Relaxed structures from a DFT study of Pd on Ir's site at the coherent twin boundary on (111) in Ir (Fm-3m)

They can include metastable forms and reference structures, such as a clean host or a free molecule. Learned potentials proposed many of the starting structures, and made any amorphous part.

A guest at one site (Ir191Pd), relaxed in r2SCAN:
192
Lattice="8.1569 -4.7094 0 0 9.4187 0 0 0 35.5277" pbc="T T T"
Ir 5.438 -3.14 2.215
Ir 1.359 -0.785 2.214
Ir 4.079 -0.785 2.214
Ir 6.8 -0.786 2.221
Ir -0.001 1.569 2.214
Ir 2.719 1.57 2.217
Ir 5.438 1.569 2.214
Ir 1.36 3.925 2.214
Ir 4.078 3.925 2.214
Ir 6.795 3.923 2.221
Ir 0 6.279 2.215
Ir 2.719 6.282 2.221
Ir 6.798 -3.923 4.439
Ir 2.719 -1.571 4.439
Ir 5.436 -1.57 4.439
Ir 1.359 0.785 4.438
Ir 4.079 0.785 4.438
Ir 6.796 0.786 4.439
Ir -0.001 3.14 4.439
Ir 2.719 3.14 4.438
Ir 5.439 3.14 4.439
Ir 1.359 5.493 4.439
Ir 4.079 5.493 4.439
Ir 0.002 7.849 4.439
Ir 6.797 -2.354 6.648
Ir 2.719 -0.012 6.63
Ir 8.156 0 6.648
Ir 1.349 2.361 6.63
Ir 4.089 2.361 6.63
Ir 6.798 2.356 6.648
Ir 5.439 4.709 6.648
Ir 1.36 7.063 6.648
Ir 4.078 7.063 6.648
Ir 0.009 0.005 6.655
Ir 5.428 0.005 6.655
Ir 2.719 4.698 6.655
Ir 5.438 -3.14 8.878
Ir 8.138 -3.142 8.878
Ir 4.09 -0.8 8.878
Ir 6.796 -0.784 8.878
Pd 2.719 1.57 8.878
Ir 5.456 1.567 8.878
Ir 1.352 3.942 8.878
Ir 4.085 3.942 8.878
Ir 6.799 3.925 8.878
Ir 0 6.279 8.878
Ir 2.719 6.278 8.878
Ir 1.348 8.619 8.878
Ir 6.797 -2.354 11.109
Ir 0.009 0.005 11.102
Ir 2.719 -0.012 11.127
Ir 5.428 0.005 11.102
Ir 8.156 0 11.109
Ir 1.349 2.361 11.127
Ir 4.089 2.361 11.127
Ir 6.798 2.356 11.109
Ir 2.719 4.698 11.102
Ir 5.439 4.709 11.109
Ir 1.36 7.063 11.109
Ir 4.078 7.063 11.109
Ir 6.798 -3.923 13.318
Ir 2.719 -1.571 13.317
Ir 5.436 -1.57 13.318
Ir 1.359 0.785 13.319
Ir 4.079 0.785 13.319
Ir 6.796 0.786 13.318
Ir -0.001 3.14 13.317
Ir 2.719 3.14 13.319
Ir 5.439 3.14 13.317
Ir 1.359 5.493 13.318
Ir 4.079 5.493 13.318
Ir 0.002 7.849 13.318
Ir 5.438 -3.14 15.542
Ir 1.359 -0.785 15.543
Ir 4.079 -0.785 15.543
Ir 6.8 -0.786 15.536
Ir -0.001 1.569 15.543
Ir 2.719 1.57 15.54
Ir 5.438 1.569 15.543
Ir 1.36 3.925 15.543
Ir 4.078 3.925 15.543
Ir 6.795 3.923 15.536
Ir 0 6.279 15.542
Ir 2.719 6.282 15.536
Ir 4.078 -2.355 17.761
Ir 6.797 -2.354 17.761
Ir 0.001 0 17.762
Ir 2.719 0 17.761
Ir 5.437 0 17.762
Ir 1.36 2.355 17.761
Ir 4.078 2.355 17.761
Ir 6.798 2.355 17.761
Ir 0 4.71 17.761
Ir 2.719 4.709 17.762
Ir 5.438 4.71 17.761
Ir 1.36 7.064 17.761
Ir 6.797 -3.924 19.981
Ir 2.719 -1.57 19.981
Ir 5.438 -1.57 19.981
Ir 1.36 0.785 19.982
Ir 4.078 0.785 19.982
Ir 6.798 0.785 19.981
Ir 0 3.14 19.981
Ir 2.719 3.139 19.982
Ir 5.438 3.14 19.981
Ir 1.359 5.494 19.981
Ir 4.079 5.494 19.981
Ir 0 7.849 19.981
Ir 5.438 -3.14 22.205
Ir 1.359 -0.785 22.205
Ir 4.079 -0.785 22.205
Ir 6.797 -0.785 22.204
Ir 0 1.57 22.205
Ir 2.719 1.57 22.203
Ir 5.438 1.57 22.205
Ir 1.359 3.925 22.205
Ir 4.078 3.925 22.205
Ir 6.798 3.925 22.204
Ir 0 6.279 22.205
Ir 2.719 6.279 22.204
Ir 4.078 -2.355 24.413
Ir 6.797 -2.355 24.413
Ir 0 0 24.413
Ir 2.719 0 24.413
Ir 5.438 0 24.413
Ir 1.36 2.354 24.413
Ir 4.078 2.354 24.413
Ir 6.797 2.355 24.413
Ir 0 4.709 24.413
Ir 2.719 4.71 24.413
Ir 5.438 4.709 24.413
Ir 1.36 7.064 24.413
Ir 6.798 -3.924 26.642
Ir 2.719 -1.57 26.642
Ir 5.438 -1.57 26.642
Ir 1.359 0.785 26.642
Ir 4.078 0.785 26.642
Ir 6.797 0.785 26.642
Ir 0 3.14 26.642
Ir 2.719 3.14 26.642
Ir 5.438 3.14 26.642
Ir 1.359 5.494 26.642
Ir 4.079 5.494 26.642
Ir 0 7.849 26.642
Ir 4.078 -2.355 28.872
Ir 6.797 -2.355 28.872
Ir 0 0 28.871
Ir 2.719 0 28.872
Ir 5.438 0 28.871
Ir 1.36 2.354 28.872
Ir 4.078 2.354 28.872
Ir 6.797 2.355 28.872
Ir 0 4.709 28.872
Ir 2.719 4.71 28.871
Ir 5.438 4.709 28.872
Ir 1.36 7.064 28.872
Ir 5.438 -3.14 31.079
Ir 1.359 -0.785 31.08
Ir 4.079 -0.785 31.08
Ir 6.797 -0.785 31.081
Ir 0 1.57 31.08
Ir 2.719 1.57 31.082
Ir 5.438 1.57 31.08
Ir 1.359 3.925 31.08
Ir 4.078 3.925 31.08
Ir 6.798 3.925 31.081
Ir 0 6.279 31.079
Ir 2.719 6.279 31.081
Ir 6.797 -3.924 33.304
Ir 2.719 -1.57 33.304
Ir 5.438 -1.57 33.304
Ir 1.36 0.785 33.302
Ir 4.078 0.785 33.302
Ir 6.798 0.785 33.304
Ir 0 3.14 33.304
Ir 2.719 3.139 33.302
Ir 5.438 3.14 33.304
Ir 1.359 5.494 33.304
Ir 4.079 5.494 33.304
Ir 0 7.849 33.304
Ir 4.078 -2.355 35.523
Ir 6.797 -2.354 35.523
Ir 0.001 0 35.522
Ir 2.719 0 35.524
Ir 5.437 0 35.522
Ir 1.36 2.355 35.524
Ir 4.078 2.355 35.524
Ir 6.798 2.355 35.523
Ir 0 4.71 35.523
Ir 2.719 4.709 35.522
Ir 5.438 4.71 35.523
Ir 1.36 7.064 35.523

A guest at one site (Ir191Pd), relaxed in r2SCAN:
192
Lattice="8.1569 -4.7094 0 0 9.4187 0 0 0 35.5277" pbc="T T T"
Ir 4.081 -2.356 0.001
Ir 4.076 2.353 0.001
Ir 0 4.712 0.001
Ir 5.44 -3.141 2.219
Ir 1.36 -0.785 2.213
Ir 4.078 -0.784 2.216
Ir 6.797 -0.786 2.216
Ir 0 1.57 2.213
Ir 2.717 1.569 2.219
Ir 5.439 1.57 2.216
Ir 1.36 3.923 2.216
Ir 4.079 3.926 2.216
Ir 6.797 3.924 2.213
Ir 0 6.282 2.219
Ir 2.718 6.279 2.216
Ir 6.785 -3.917 4.418
Ir 2.711 -1.565 4.446
Ir 5.436 -1.57 4.439
Ir 1.372 0.792 4.418
Ir 4.079 0.787 4.439
Ir 6.799 0.783 4.439
Ir 0 3.13 4.446
Ir 2.721 3.139 4.439
Ir 5.446 3.144 4.446
Ir 1.358 5.493 4.439
Ir 4.078 5.496 4.439
Ir 0 7.834 4.418
Ir 6.789 -2.34 6.65
Pd 0 0 6.64
Ir 2.736 0 6.65
Ir 5.438 0 6.646
Ir 6.789 2.34 6.65
Ir 1.368 2.369 6.65
Ir 2.719 4.709 6.646
Ir 5.421 4.71 6.65
Ir 1.368 7.049 6.65
Ir 4.078 -2.354 6.651
Ir 4.079 2.355 6.651
Ir 0 4.709 6.651
Ir 5.445 -3.144 8.872
Ir 1.363 -0.787 8.899
Ir 4.078 -0.786 8.88
Ir 6.799 -0.785 8.88
Ir 0 1.573 8.899
Ir 2.712 1.566 8.872
Ir 5.437 1.571 8.88
Ir 1.358 3.925 8.88
Ir 4.079 3.923 8.88
Ir 6.794 3.923 8.899
Ir 0 6.287 8.872
Ir 2.72 6.28 8.88
Ir 4.08 -2.356 11.11
Ir 6.797 -2.353 11.109
Ir 0 0 11.101
Ir 2.72 0 11.109
Ir 5.438 0 11.109
Ir 1.36 2.356 11.109
Ir 4.077 2.354 11.11
Ir 6.796 2.354 11.109
Ir 0 4.711 11.11
Ir 2.719 4.709 11.109
Ir 5.437 4.709 11.109
Ir 1.36 7.063 11.109
Ir 6.798 -3.925 13.319
Ir 2.72 -1.57 13.319
Ir 5.439 -1.57 13.317
Ir 1.359 0.785 13.319
Ir 4.078 0.784 13.317
Ir 6.797 0.786 13.317
Ir 0 3.14 13.319
Ir 2.718 3.139 13.317
Ir 5.437 3.139 13.319
Ir 1.36 5.495 13.317
Ir 4.079 5.494 13.317
Ir 0 7.849 13.319
Ir 5.438 -3.139 15.54
Ir 1.359 -0.785 15.541
Ir 4.078 -0.784 15.542
Ir 6.797 -0.785 15.542
Ir 0 1.57 15.541
Ir 2.719 1.57 15.54
Ir 5.438 1.57 15.542
Ir 1.36 3.924 15.542
Ir 4.079 3.925 15.542
Ir 6.797 3.924 15.541
Ir 0 6.279 15.54
Ir 2.718 6.279 15.542
Ir 4.079 -2.355 17.761
Ir 6.798 -2.355 17.761
Ir 0 0 17.762
Ir 2.719 0 17.761
Ir 5.438 0 17.76
Ir 1.359 2.355 17.761
Ir 4.078 2.354 17.761
Ir 6.797 2.355 17.761
Ir 0 4.71 17.761
Ir 2.719 4.709 17.76
Ir 5.438 4.709 17.761
Ir 1.36 7.064 17.761
Ir 6.797 -3.924 19.981
Ir 2.719 -1.57 19.981
Ir 5.438 -1.57 19.981
Ir 1.36 0.785 19.981
Ir 4.079 0.785 19.981
Ir 6.797 0.785 19.981
Ir 0 3.139 19.981
Ir 2.719 3.14 19.981
Ir 5.438 3.14 19.981
Ir 1.36 5.494 19.981
Ir 4.078 5.494 19.981
Ir 0 7.849 19.981
Ir 5.438 -3.14 22.204
Ir 1.36 -0.785 22.204
Ir 4.078 -0.785 22.204
Ir 6.797 -0.785 22.204
Ir 0 1.57 22.204
Ir 2.719 1.57 22.204
Ir 5.438 1.57 22.204
Ir 1.359 3.925 22.204
Ir 4.078 3.924 22.204
Ir 6.797 3.924 22.204
Ir 0 6.279 22.204
Ir 2.719 6.279 22.204
Ir 4.078 -2.355 24.413
Ir 6.797 -2.355 24.413
Ir 0 0 24.413
Ir 2.719 0 24.413
Ir 5.438 0 24.413
Ir 1.359 2.355 24.413
Ir 4.079 2.355 24.413
Ir 6.797 2.355 24.413
Ir 0 4.709 24.413
Ir 2.719 4.709 24.413
Ir 5.438 4.709 24.413
Ir 1.36 7.064 24.413
Ir 6.797 -3.924 26.643
Ir 2.719 -1.57 26.642
Ir 5.438 -1.57 26.642
Ir 1.36 0.785 26.643
Ir 4.078 0.785 26.642
Ir 6.797 0.785 26.642
Ir 0 3.14 26.642
Ir 2.719 3.14 26.642
Ir 5.438 3.14 26.642
Ir 1.36 5.494 26.642
Ir 4.078 5.494 26.642
Ir 0 7.849 26.643
Ir 4.078 -2.355 28.872
Ir 6.797 -2.355 28.871
Ir 0 0 28.874
Ir 2.719 0 28.871
Ir 5.438 0 28.871
Ir 1.36 2.355 28.871
Ir 4.079 2.355 28.872
Ir 6.797 2.355 28.871
Ir 0 4.709 28.872
Ir 2.719 4.709 28.871
Ir 5.438 4.709 28.871
Ir 1.359 7.064 28.871
Ir 5.438 -3.14 31.08
Ir 1.36 -0.785 31.079
Ir 4.079 -0.785 31.08
Ir 6.797 -0.785 31.08
Ir 0 1.57 31.079
Ir 2.719 1.57 31.08
Ir 5.438 1.57 31.08
Ir 1.36 3.925 31.08
Ir 4.078 3.925 31.08
Ir 6.797 3.924 31.079
Ir 0 6.279 31.08
Ir 2.719 6.279 31.08
Ir 6.797 -3.925 33.303
Ir 2.718 -1.569 33.301
Ir 5.438 -1.57 33.304
Ir 1.359 0.785 33.303
Ir 4.079 0.785 33.304
Ir 6.797 0.785 33.304
Ir 0 3.138 33.301
Ir 2.719 3.14 33.304
Ir 5.439 3.14 33.301
Ir 1.359 5.494 33.304
Ir 4.078 5.494 33.304
Ir 0 7.849 33.303
Ir 6.797 -2.353 35.521
Ir 0 0 35.523
Ir 2.72 -0.001 35.521
Ir 5.438 0 35.522
Ir 1.359 2.356 35.521
Ir 6.796 2.354 35.521
Ir 2.719 4.709 35.522
Ir 5.437 4.709 35.521
Ir 1.361 7.063 35.521

A guest at one site (Ir191Pd), relaxed in r2SCAN:
192
Lattice="8.1569 -4.7094 0 0 9.4187 0 0 0 35.5277" pbc="T T T"
Ir 6.799 -2.356 -0.001
Ir 4.077 2.354 -0.001
Ir 1.359 7.066 -0.001
Ir 5.438 -3.138 2.216
Ir 8.146 -3.133 2.197
Ir 4.071 -0.781 2.222
Ir 6.796 -0.786 2.216
Ir 2.73 1.576 2.197
Ir 5.438 1.572 2.216
Ir 1.359 3.916 2.222
Ir 4.08 3.924 2.216
Ir 6.805 3.929 2.222
Ir 0.002 6.278 2.216
Ir 2.717 6.278 2.216
Ir 1.359 8.622 2.197
Ir 5.438 -1.57 4.44
Ir 8.148 -1.554 4.44
Pd 1.359 0.785 4.437
Ir 4.096 0.785 4.44
Ir 6.797 0.785 4.441
Ir 5.438 3.14 4.44
Ir 8.148 3.124 4.44
Ir 2.728 3.155 4.44
Ir 1.359 5.494 4.44
Ir 4.078 5.494 4.441
Ir 6.779 5.494 4.44
Ir 2.728 7.833 4.44
Ir 6.804 -2.359 6.643
Ir 4.071 2.351 6.643
Ir 1.359 7.072 6.643
Ir 4.08 -2.354 6.65
Ir 2.729 -0.006 6.668
Ir 5.438 -0.002 6.65
Ir 1.359 2.366 6.668
Ir 6.795 2.355 6.65
Ir 0.002 4.711 6.65
Ir 2.717 4.711 6.65
Ir 5.438 4.707 6.65
Ir 8.147 4.704 6.668
Ir 5.438 -3.141 8.879
Ir 8.155 -3.139 8.884
Ir 4.074 -0.782 8.876
Ir 6.799 -0.785 8.879
Ir 2.721 1.571 8.884
Ir 5.437 1.569 8.879
Ir 1.359 3.919 8.876
Ir 4.077 3.925 8.879
Ir 6.802 3.927 8.876
Ir -0.001 6.28 8.879
Ir 2.72 6.28 8.879
Ir 1.359 8.632 8.884
Ir 4.079 -2.354 11.107
Ir 6.797 -2.354 11.108
Ir 0 0 11.112
Ir 2.719 0 11.112
Ir 5.437 -0.001 11.107
Ir 1.359 2.355 11.112
Ir 4.079 2.355 11.108
Ir 6.796 2.356 11.107
Ir 0.001 4.71 11.107
Ir 2.717 4.71 11.107
Ir 5.438 4.708 11.107
Ir 1.359 7.064 11.108
Ir 6.797 -3.924 13.318
Ir 2.719 -1.57 13.318
Ir 5.438 -1.57 13.317
Ir 1.359 0.785 13.319
Ir 4.079 0.785 13.318
Ir 6.797 0.785 13.318
Ir 0 3.14 13.318
Ir 2.719 3.14 13.318
Ir 5.438 3.14 13.317
Ir 1.359 5.494 13.317
Ir 4.078 5.494 13.318
Ir 0 7.848 13.318
Ir 5.438 -3.139 15.541
Ir 1.359 -0.785 15.541
Ir 4.079 -0.785 15.541
Ir 6.797 -0.785 15.541
Ir 0 1.57 15.541
Ir 2.719 1.57 15.541
Ir 5.438 1.57 15.541
Ir 1.359 3.925 15.541
Ir 4.079 3.924 15.541
Ir 6.797 3.924 15.541
Ir 0 6.279 15.541
Ir 2.719 6.279 15.541
Ir 4.078 -2.355 17.761
Ir 6.797 -2.355 17.76
Ir 0 0 17.761
Ir 2.719 0 17.761
Ir 5.438 0 17.761
Ir 1.359 2.355 17.761
Ir 4.079 2.355 17.76
Ir 6.797 2.355 17.761
Ir 0 4.709 17.761
Ir 2.719 4.709 17.761
Ir 5.438 4.709 17.761
Ir 1.359 7.064 17.76
Ir 6.797 -3.925 19.981
Ir 2.719 -1.57 19.981
Ir 5.438 -1.57 19.981
Ir 1.359 0.785 19.981
Ir 4.078 0.785 19.981
Ir 6.797 0.785 19.981
Ir 0 3.14 19.981
Ir 2.719 3.14 19.981
Ir 5.438 3.14 19.981
Ir 1.359 5.494 19.981
Ir 4.078 5.494 19.981
Ir 0 7.849 19.981
Ir 5.438 -3.14 22.204
Ir 1.359 -0.785 22.204
Ir 4.079 -0.785 22.204
Ir 6.797 -0.785 22.204
Ir 0 1.57 22.204
Ir 2.719 1.57 22.204
Ir 5.438 1.57 22.204
Ir 1.359 3.925 22.204
Ir 4.079 3.925 22.204
Ir 6.797 3.924 22.204
Ir 0 6.279 22.204
Ir 2.719 6.279 22.204
Ir 4.078 -2.355 24.413
Ir 6.797 -2.355 24.413
Ir 0 0 24.413
Ir 2.719 0 24.413
Ir 5.438 0 24.413
Ir 1.359 2.355 24.413
Ir 4.078 2.355 24.413
Ir 6.797 2.355 24.413
Ir 0 4.709 24.413
Ir 2.719 4.709 24.413
Ir 5.438 4.709 24.413
Ir 1.359 7.064 24.413
Ir 6.797 -3.925 26.641
Ir 2.719 -1.57 26.641
Ir 5.438 -1.57 26.643
Ir 1.359 0.785 26.644
Ir 4.079 0.785 26.641
Ir 6.797 0.785 26.641
Ir 0 3.14 26.641
Ir 2.719 3.14 26.641
Ir 5.438 3.14 26.643
Ir 1.359 5.494 26.643
Ir 4.078 5.494 26.641
Ir 0 7.849 26.641
Ir 4.079 -2.355 28.872
Ir 6.797 -2.355 28.872
Ir 0 0 28.87
Ir 2.719 0 28.87
Ir 5.438 0 28.872
Ir 1.359 2.354 28.87
Ir 4.079 2.355 28.872
Ir 6.797 2.355 28.872
Ir 0 4.71 28.872
Ir 2.719 4.71 28.872
Ir 5.438 4.709 28.872
Ir 1.359 7.064 28.872
Ir 5.438 -3.139 31.08
Ir 1.359 -0.785 31.08
Ir 4.077 -0.784 31.078
Ir 6.797 -0.785 31.08
Ir 0 1.57 31.08
Ir 2.719 1.57 31.08
Ir 5.438 1.57 31.08
Ir 1.359 3.923 31.078
Ir 4.079 3.925 31.08
Ir 6.799 3.925 31.078
Ir 0 6.279 31.08
Ir 2.719 6.279 31.08
Ir 6.797 -3.925 33.301
Ir 2.72 -1.57 33.301
Ir 5.44 -1.571 33.308
Ir 1.359 0.785 33.303
Ir 4.079 0.784 33.301
Ir 6.797 0.785 33.303
Ir 0 3.14 33.301
Ir 2.719 3.14 33.301
Ir 5.436 3.138 33.308
Ir 1.359 5.497 33.308
Ir 4.078 5.494 33.303
Ir -0.001 7.849 33.301
Ir -0.001 0 35.521
Ir 2.719 0 35.521
Ir 5.437 0.001 35.523
Ir 8.156 -0.001 35.523
Ir 1.359 2.355 35.521
Ir 6.799 2.354 35.523
Ir 2.72 4.708 35.523
Ir 5.438 4.711 35.523
Ir 4.077 7.064 35.523

A guest at one site (Ir191Pd), relaxed in r2SCAN:
192
Lattice="8.1569 -4.7094 0 0 9.4187 0 0 0 35.5277" pbc="T T T"
Ir 0.008 0.004 0.003
Ir 5.43 0.004 0.003
Ir 2.719 4.7 0.003
Ir 5.438 -3.14 2.217
Ir 8.139 -3.14 2.217
Ir 4.088 -0.801 2.217
Ir 6.798 -0.785 2.217
Pd 2.719 1.57 2.219
Ir 5.456 1.57 2.217
Ir 1.35 3.94 2.217
Ir 4.087 3.94 2.217
Ir 6.797 3.924 2.217
Ir 0 6.279 2.217
Ir 2.719 6.28 2.217
Ir 1.35 8.618 2.217
Ir 2.719 -1.561 4.435
Ir 5.44 -1.569 4.442
Ir 6.798 0.783 4.442
Ir 0.008 3.135 4.435
Ir 5.43 3.135 4.435
Ir 8.155 3.141 4.442
Ir 1.361 5.495 4.442
Ir 4.077 5.495 4.442
Ir 6.797 5.492 4.442
Ir 1.348 0.778 4.46
Ir 4.09 0.778 4.46
Ir 2.719 3.152 4.46
Ir 0 0 6.648
Ir 5.438 0 6.648
Ir 2.719 4.709 6.648
Ir 4.079 -2.354 6.65
Ir 6.798 -2.356 6.65
Ir 2.719 0 6.652
Ir 1.359 2.355 6.652
Ir 4.079 2.355 6.652
Ir 6.797 2.353 6.65
Ir 0.001 4.71 6.65
Ir 5.437 4.71 6.65
Ir 1.359 7.065 6.65
Ir 5.438 -3.14 8.882
Ir 1.359 -0.785 8.881
Ir 4.078 -0.785 8.881
Ir 6.796 -0.784 8.874
Ir 0 1.57 8.881
Ir 2.719 1.57 8.878
Ir 5.438 1.57 8.881
Ir 1.36 3.924 8.881
Ir 4.078 3.924 8.881
Ir 6.799 3.925 8.874
Ir 0 6.279 8.882
Ir 2.719 6.278 8.874
Ir 4.078 -2.355 11.109
Ir 6.797 -2.354 11.109
Ir 0 0 11.109
Ir 2.719 0 11.109
Ir 5.438 0 11.109
Ir 1.359 2.355 11.109
Ir 4.079 2.355 11.109
Ir 6.798 2.355 11.109
Ir -0.001 4.71 11.109
Ir 2.719 4.709 11.109
Ir 5.439 4.71 11.109
Ir 1.359 7.063 11.109
Ir 6.797 -3.924 13.318
Ir 2.719 -1.57 13.317
Ir 5.438 -1.57 13.318
Ir 1.359 0.785 13.318
Ir 4.079 0.785 13.318
Ir 6.798 0.785 13.318
Ir 0 3.14 13.317
Ir 2.719 3.14 13.318
Ir 5.438 3.14 13.317
Ir 1.359 5.494 13.318
Ir 4.079 5.494 13.318
Ir 0 7.849 13.318
Ir 5.438 -3.14 15.542
Ir 1.359 -0.785 15.541
Ir 4.078 -0.785 15.541
Ir 6.797 -0.785 15.539
Ir 0 1.57 15.541
Ir 2.719 1.57 15.54
Ir 5.438 1.57 15.541
Ir 1.359 3.924 15.541
Ir 4.078 3.924 15.541
Ir 6.798 3.925 15.539
Ir 0 6.279 15.542
Ir 2.719 6.279 15.539
Ir 4.078 -2.355 17.761
Ir 6.797 -2.355 17.761
Ir 0 0 17.76
Ir 2.719 0 17.761
Ir 5.438 0 17.76
Ir 1.36 2.355 17.761
Ir 4.078 2.355 17.761
Ir 6.797 2.355 17.761
Ir 0 4.709 17.761
Ir 2.719 4.709 17.76
Ir 5.438 4.709 17.761
Ir 1.36 7.064 17.761
Ir 6.797 -3.925 19.981
Ir 2.719 -1.57 19.981
Ir 5.438 -1.57 19.981
Ir 1.359 0.785 19.981
Ir 4.078 0.785 19.981
Ir 6.797 0.785 19.981
Ir 0 3.14 19.981
Ir 2.719 3.14 19.981
Ir 5.438 3.14 19.981
Ir 1.36 5.494 19.981
Ir 4.078 5.494 19.981
Ir 0 7.849 19.981
Ir 5.438 -3.14 22.204
Ir 1.36 -0.785 22.204
Ir 4.078 -0.785 22.204
Ir 6.797 -0.785 22.204
Ir 0 1.57 22.204
Ir 2.719 1.57 22.203
Ir 5.438 1.57 22.204
Ir 1.36 3.924 22.204
Ir 4.078 3.924 22.204
Ir 6.797 3.924 22.204
Ir 0 6.279 22.204
Ir 2.719 6.279 22.204
Ir 4.078 -2.355 24.412
Ir 6.797 -2.355 24.412
Ir 0 0 24.412
Ir 2.719 0 24.413
Ir 5.438 0 24.412
Ir 1.36 2.355 24.413
Ir 4.078 2.355 24.413
Ir 6.798 2.355 24.412
Ir 0 4.709 24.412
Ir 2.719 4.709 24.412
Ir 5.438 4.709 24.412
Ir 1.359 7.064 24.412
Ir 6.797 -3.924 26.642
Ir 2.719 -1.57 26.643
Ir 5.438 -1.57 26.642
Ir 1.359 0.785 26.64
Ir 4.079 0.785 26.64
Ir 6.797 0.785 26.642
Ir 0 3.14 26.643
Ir 2.719 3.14 26.64
Ir 5.438 3.14 26.643
Ir 1.359 5.494 26.642
Ir 4.079 5.494 26.642
Ir 0 7.849 26.642
Ir 4.078 -2.355 28.872
Ir 6.797 -2.354 28.872
Ir 0.001 0 28.869
Ir 2.719 0 28.871
Ir 5.437 0 28.869
Ir 1.36 2.355 28.871
Ir 4.078 2.355 28.871
Ir 6.798 2.355 28.872
Ir 0 4.71 28.872
Ir 2.719 4.709 28.869
Ir 5.438 4.71 28.872
Ir 1.36 7.064 28.872
Ir 5.438 -3.14 31.079
Ir 1.359 -0.785 31.078
Ir 4.079 -0.785 31.078
Ir 6.8 -0.786 31.085
Ir -0.001 1.569 31.078
Ir 2.719 1.57 31.079
Ir 5.439 1.569 31.078
Ir 1.36 3.925 31.078
Ir 4.078 3.925 31.078
Ir 6.795 3.923 31.085
Ir 0 6.279 31.079
Ir 2.719 6.282 31.085
Ir 6.798 -3.923 33.303
Ir 2.719 -1.568 33.305
Ir 5.436 -1.57 33.303
Ir 1.359 0.785 33.3
Ir 4.079 0.785 33.3
Ir 6.797 0.786 33.303
Ir 0.002 3.139 33.305
Ir 2.719 3.14 33.3
Ir 5.436 3.139 33.305
Ir 1.359 5.493 33.303
Ir 4.079 5.493 33.303
Ir 0.002 7.849 33.303
Ir 6.797 -2.353 35.523
Ir 2.719 -0.012 35.504
Ir 8.155 -0.001 35.523
Ir 1.349 2.361 35.504
Ir 4.089 2.361 35.504
Ir 6.798 2.357 35.523
Ir 5.44 4.709 35.523
Ir 1.361 7.063 35.523
Ir 4.077 7.063 35.523
